Relaxed point defects in CaCs6Ge8 (Pa-3)

Each is one defect in a periodic cell, named by the atoms that it adds and removes. Nearby atoms may have rearranged, and its site needn't be the most stable one. Unless it was free, the lattice is the bulk crystal's, which may come from another functional.

One interstitial Cs atom (Ca8Cs49Ge64, charge +1), relaxed in r2SCAN:
121
Lattice="13.891 13.891 0 13.891 0 -13.891 0 13.891 -13.891" pbc="T T T"
Ca 20.826 20.839 -27.713
Cs 24.037 23.462 -27.07
Ge 15.015 14.48 -25.08
Ge 16.493 16.522 -25.122
Ge 19.648 21.494 -25.052
Cs 11.496 13.218 -24.209
Cs 23.09 20.15 -24.099
Ge 25.165 23.406 -23.54
Cs 13.197 17.242 -23.194
Cs 21.476 24.247 -23.202
Ge 13.287 9.551 -22.013
Ge 21.463 16.59 -21.976
Cs 17.281 16.287 -21.498
Ge 25.109 21.894 -21.519
Cs 17.445 23.213 -21.492
Ge 9.62 15.013 -21.44
Ca 13.886 20.828 -20.79
Ca 20.822 27.77 -20.824
Cs 10.502 11.448 -20.205
Ge 18.151 12.753 -20.22
Cs 24.195 18.439 -20.122
Ge 16.572 19.719 -20.113
Ge 14.514 18.123 -19.722
Ge 20.214 25.085 -19.678
Cs 20.151 17.464 -18.456
Cs 14.552 10.447 -18.442
Ge 18.193 11.248 -18.191
Ge 19.698 13.277 -18.152
Ge 16.497 18.126 -18.161
Ge 18.182 25.128 -18.181
Ge 15.031 6.31 -18.116
Ge 5.788 13.269 -18.139
Ge 14.943 20.121 -18.057
Cs 16.285 14.49 -17.454
Cs 18.389 21.498 -17.379
Cs 11.39 21.552 -17.424
Cs 9.313 14.531 -17.309
Cs 23.231 14.554 -17.276
Cs 11.521 7.572 -17.206
Ge 11.243 11.191 -16.565
Ge 12.74 13.22 -16.6
Ge 21.961 20.211 -16.561
Cs 13.176 17.094 -16.515
Ge 9.647 18.221 -16.457
Ge 23.464 18.18 -16.494
Cs 7.603 10.502 -16.266
Cs 21.433 10.512 -16.285
Cs 13.218 3.541 -16.247
Ge 13.25 11.17 -15.031
Ge 21.422 18.139 -15.014
Ge 7.626 18.167 -14.945
Ge 13.179 25.005 -14.946
Cs 3.491 11.451 -14.55
Cs 17.422 18.337 -14.602
Cs 17.198 4.58 -14.516
Ge 9.592 5.794 -14.467
Cs 17.388 11.497 -14.55
Ge 11.159 12.705 -14.548
Ge 25.073 12.778 -14.508
Ge 9.681 19.738 -14.422
Ca 13.818 13.884 -13.89
Ca 20.789 20.832 -13.885
Ca 13.885 27.739 -13.882
Ge 2.669 15.02 -13.262
Ge 16.49 15.071 -13.286
Cs 13.353 20.298 -13.344
Ge 18.111 8.089 -13.25
Cs 10.482 9.301 -13.217
Cs 10.205 16.147 -13.202
Cs 24.186 16.256 -13.198
Ge 18.053 21.892 -13.178
Ge 6.222 9.625 -12.774
Ge 14.421 16.63 -12.79
Ge 14.465 2.651 -12.735
Ge 20.163 9.657 -12.74
Cs 14.517 10.263 -11.519
Cs 6.227 17.265 -11.484
Cs 20.158 17.268 -11.494
Cs 14.604 24.368 -11.39
Ge 16.454 16.594 -11.269
Ge 5.827 7.566 -11.181
Ge 4.271 9.553 -11.18
Ge 18.136 9.622 -11.242
Ge 14.942 14.574 -11.218
Cs 16.247 6.273 -10.48
Cs 4.566 13.211 -10.517
Cs 18.395 13.261 -10.508
Cs 9.305 6.256 -10.295
Cs 11.489 13.178 -10.304
Cs 16.516 20.122 -10.144
Ge 12.792 21.372 -9.679
Ge 9.571 2.63 -9.571
Ge 12.741 7.521 -9.594
Ge 11.239 9.55 -9.574
Ge 8.085 14.522 -9.643
Ge 21.955 14.498 -9.621
Ge 9.596 16.543 -9.594
Cs 7.609 10.334 -9.343
Cs 13.2 17.151 -9.196
Ge 7.548 2.678 -8.064
Ge 13.268 9.615 -8.069
Ge 9.641 15.033 -7.572
Cs 17.305 16.258 -7.585
Ge 11.195 8.07 -7.533
Cs 3.564 9.343 -7.544
Ca 6.95 13.898 -6.951
Ca 13.89 20.77 -6.937
Cs 10.319 4.551 -6.268
Ge 2.709 5.798 -6.275
Cs 10.517 11.51 -6.265
Ge 18.138 12.734 -6.322
Ge 6.33 11.208 -5.807
Ge 14.548 18.109 -5.76
Cs 6.314 3.565 -4.504
Cs 14.551 10.44 -4.504
Ge 2.674 4.303 -4.245
Cs 16.269 14.551 -3.554
Cs 4.547 7.608 -3.496
Ge 12.774 13.174 -2.676
Ge 8.124 6.347 -2.601
Ge 11.18 11.223 -2.604
